Relaxed structures: In0.75Al0.25As0.3125P0.125Sb0.5625/Hg0.3125Mg0.6875Te on MgSe0.1875Te0.8125(110)

Each layer is strained to the substrate's lattice, and an alloy is one quasirandom cell.

Bulk In0.75Al0.25As0.3125P0.125Sb0.5625, strained in its (110) plane (4 Al, 5 As, 12 In, 2 P and 9 Sb atoms), relaxed in r2SCAN+rVV10:
32
Lattice="8.9873 0 0 0 12.71 0 0 0 8.6516" pbc="T T T"
In 0.002 6.202 0.948
Sb 6.794 11.062 0.946
As 6.782 4.581 1.043
P 2.206 4.746 1.027
In 4.482 6.057 1.044
As 2.189 11.206 1.013
In 4.451 12.68 0.967
In 0.027 0.088 1.057
Al 6.878 3.192 3.129
In 2.122 3.257 3.134
In 2.214 9.62 3.143
Sb 4.572 1.724 3.206
As 8.9 1.715 3.18
Sb 4.454 7.893 3.17
In 6.748 9.49 3.236
Sb 0.016 7.825 3.293
In 8.931 0.234 5.419
Sb 6.873 4.663 5.445
In 4.534 6.273 5.427
Sb 2.209 11.255 5.438
In 4.553 0.123 5.545
Sb 2.113 4.856 5.461
Sb 6.79 11.082 5.541
Al 8.942 6.444 5.604
As 8.9 1.738 7.625
As 4.585 1.752 7.639
P 8.912 7.882 7.552
Sb 4.577 7.979 7.63
Al 6.943 9.331 7.58
In 2.088 9.463 7.628
In 2.236 3.14 7.673
Al 6.762 3.094 7.681

Bulk Hg0.3125Mg0.6875Te, strained in its (110) plane (5 Hg, 11 Mg and 16 Te atoms), relaxed in r2SCAN+rVV10:
32
Lattice="8.9873 0 0 0 12.71 0 0 0 9.3298" pbc="T T T"
Hg 0.009 0.046 1.157
Hg 4.498 0.031 1.152
Te 6.742 4.742 1.182
Te 2.25 4.781 1.206
Mg 4.505 6.379 1.151
Mg 8.979 6.38 1.15
Te 6.75 11.048 1.177
Te 2.248 11.06 1.152
Te 0.002 1.617 3.498
Te 4.496 1.583 3.521
Mg 2.263 3.202 3.504
Mg 6.73 3.209 3.508
Te 4.558 7.877 3.493
Te 8.945 7.884 3.493
Hg 2.261 9.522 3.519
Mg 6.751 9.565 3.515
Mg 4.483 0.024 5.814
Hg 8.98 0.013 5.818
Te 6.745 4.734 5.834
Te 2.251 4.796 5.785
Mg 4.519 6.375 5.831
Mg 8.97 6.378 5.827
Te 6.689 11.067 5.841
Te 2.274 11.077 5.876
Te 4.524 1.576 8.124
Te 8.949 1.609 8.152
Hg 2.25 3.242 8.158
Mg 6.719 3.248 8.18
Te 4.499 7.907 8.158
Te 8.966 7.909 8.155
Mg 2.236 9.504 8.174
Mg 6.731 9.557 8.173

A superlattice of the two layers (8 Al, 10 As, 10 Hg, 24 In, 22 Mg, 4 P, 18 Sb and 32 Te atoms), relaxed in r2SCAN:
128
Lattice="8.9873 0 0 0 12.71 0 0 0 35.9628" pbc="T T T"
Sb 6.756 11.147 0.86
As 2.198 11.225 0.965
As 6.765 4.645 1.096
P 2.238 4.819 1.078
In 4.504 6.118 1.122
In 4.415 12.671 1.111
In 0.039 0.049 1.172
In 0 6.14 1.18
In 2.212 9.71 3.121
Sb 4.579 1.807 3.24
As 8.893 1.793 3.19
In 2.135 3.297 3.151
Al 6.869 3.283 3.154
Sb 4.47 8.015 3.169
In 6.763 9.618 3.17
Sb 0.013 7.935 3.361
In 8.926 0.311 5.435
In 4.54 6.349 5.412
Sb 2.206 11.327 5.437
Sb 6.879 4.737 5.474
Sb 2.109 4.938 5.461
Sb 6.797 11.145 5.536
In 4.559 0.179 5.563
Al 8.936 6.528 5.645
As 4.588 1.82 7.649
As 8.903 1.816 7.637
Sb 4.577 8.05 7.631
P 8.91 7.961 7.586
Al 6.941 9.408 7.595
In 2.088 9.542 7.632
In 2.242 3.224 7.678
Al 6.761 3.168 7.698
In 4.451 0.044 9.635
In 0.001 6.274 9.627
Sb 6.79 11.125 9.633
In 0.028 0.154 9.71
As 6.776 4.66 9.701
P 2.209 4.825 9.691
In 4.48 6.15 9.722
As 2.193 11.272 9.681
As 8.905 1.798 11.821
In 2.128 3.346 11.802
Al 6.874 3.263 11.769
In 2.227 9.69 11.819
Sb 4.568 1.798 11.872
Sb 4.454 7.944 11.892
In 6.746 9.545 11.933
Sb 0.026 7.894 11.967
In 8.922 0.291 14.034
Sb 6.874 4.752 14.062
Sb 2.111 4.956 14.138
Sb 2.203 11.325 14.118
In 4.555 0.164 14.189
In 4.546 6.371 14.201
Sb 6.791 11.16 14.233
Al 8.922 6.541 14.292
As 8.881 1.784 16.227
In 2.241 3.113 16.239
Al 6.764 3.124 16.216
P 8.871 7.986 16.209
In 2.106 9.407 16.196
As 4.613 1.805 16.264
Al 6.916 9.422 16.271
Sb 4.603 8.035 16.429
Hg 4.548 0.09 18.206
Hg 8.958 0.144 18.221
Mg 8.952 6.465 18.261
Te 6.788 4.636 18.421
Te 6.798 10.965 18.443
Te 2.23 11.107 18.493
Te 2.186 4.749 18.576
Mg 4.512 6.273 18.565
Te 8.953 7.788 20.728
Te 4.499 1.476 20.777
Te 8.981 1.508 20.766
Mg 2.252 3.083 20.841
Mg 6.734 3.091 20.806
Hg 2.253 9.473 20.81
Mg 6.764 9.468 20.802
Te 4.555 7.804 20.872
Te 2.25 4.712 23.086
Te 6.745 4.665 23.105
Mg 8.98 6.298 23.09
Te 6.692 10.984 23.112
Mg 4.495 12.663 23.09
Hg 8.976 12.659 23.11
Mg 4.508 6.291 23.19
Te 2.279 11.012 23.183
Te 4.533 1.503 25.403
Te 8.979 7.814 25.428
Mg 6.746 9.451 25.423
Te 8.946 1.535 25.451
Hg 2.252 3.163 25.466
Mg 6.726 3.175 25.458
Te 4.496 7.835 25.487
Mg 2.235 9.43 25.465
Te 6.75 10.956 27.749
Te 2.246 4.708 27.838
Te 6.744 4.659 27.803
Mg 4.508 6.289 27.789
Mg 8.974 6.301 27.768
Te 2.241 10.985 27.774
Hg 4.503 12.66 27.762
Hg 8.983 12.681 27.794
Te 4.5 1.509 30.132
Te 8.973 1.543 30.134
Mg 2.256 3.108 30.113
Mg 6.723 3.15 30.148
Te 4.56 7.806 30.11
Te 8.936 7.798 30.118
Hg 2.251 9.443 30.143
Mg 6.753 9.488 30.086
Te 2.246 4.672 32.404
Mg 0.009 6.266 32.437
Mg 4.482 6.27 32.411
Te 6.686 10.991 32.403
Mg 4.478 12.669 32.43
Te 6.736 4.664 32.495
Te 2.28 10.989 32.513
Hg 0.001 12.649 32.466
Te 4.461 1.578 34.707
Te 4.443 7.808 34.742
Mg 6.74 9.391 34.672
Te 0.02 1.624 34.759
Te 0.036 7.807 34.785
Mg 6.72 3.194 34.88
Mg 2.23 9.557 34.91
Hg 2.254 3.413 34.995
